Relaxed point defects in Ta9Ge2S6 (P-62m)

Each is one defect in a periodic cell, named by the atoms that it adds and removes. Nearby atoms may have rearranged, and its site needn't be the most stable one. Unless it was free, the lattice is the bulk crystal's, which may come from another functional.

One interstitial He atom (Ge6HeS18Ta27), relaxed in r2SCAN with the lattice free:
52
Lattice="5.035 8.721 0 5.035 -8.721 0 0 0 -10.5079" pbc="T T T"
Ge 5.048 -2.966 -10.48
S 2.969 -0.059 -10.48
Ta 5.553 -0.059 -10.48
S 8.606 2.501 -10.48
Ge 5.048 2.848 -10.48
Ta 2.279 3.865 -10.48
Ta 7.314 4.738 -10.48
S 3.57 6.102 -10.48
He 5.048 8.662 -10.474
Ta 4.633 -4.801 -8.722
Ta 6.846 -2.408 -8.722
Ta 3.666 -1.688 -8.722
S 7.381 -0.059 -8.721
Ta 3.666 1.571 -8.722
S 1.365 2.281 -8.721
Ta 6.846 2.29 -8.722
Ta 4.633 4.684 -8.722
S 6.4 6.322 -8.721
Ge 5.048 -2.966 -6.971
S 2.917 -0.059 -6.977
Ta 5.539 -0.059 -6.974
S 8.632 2.455 -6.977
Ge 5.048 2.848 -6.971
Ta 2.286 3.877 -6.974
Ta 7.321 4.726 -6.974
S 3.597 6.148 -6.977
Ta 4.629 -4.806 -5.226
Ta 6.852 -2.409 -5.226
Ta 3.665 -1.682 -5.226
S 7.38 -0.059 -5.226
Ta 3.665 1.565 -5.226
S 1.365 2.283 -5.226
Ta 6.852 2.291 -5.226
Ta 4.629 4.688 -5.226
S 6.4 6.321 -5.226
Ge 5.048 -2.966 -3.481
S 2.917 -0.059 -3.475
Ta 5.539 -0.059 -3.478
S 8.632 2.455 -3.475
Ge 5.048 2.848 -3.481
Ta 2.286 3.877 -3.478
Ta 7.321 4.726 -3.478
S 3.597 6.148 -3.475
Ta 4.633 -4.801 -1.73
Ta 6.846 -2.408 -1.73
Ta 3.666 -1.688 -1.73
S 7.381 -0.059 -1.731
Ta 3.666 1.571 -1.73
S 1.364 2.281 -1.731
Ta 6.846 2.29 -1.73
Ta 4.633 4.684 -1.73
S 6.4 6.322 -1.731
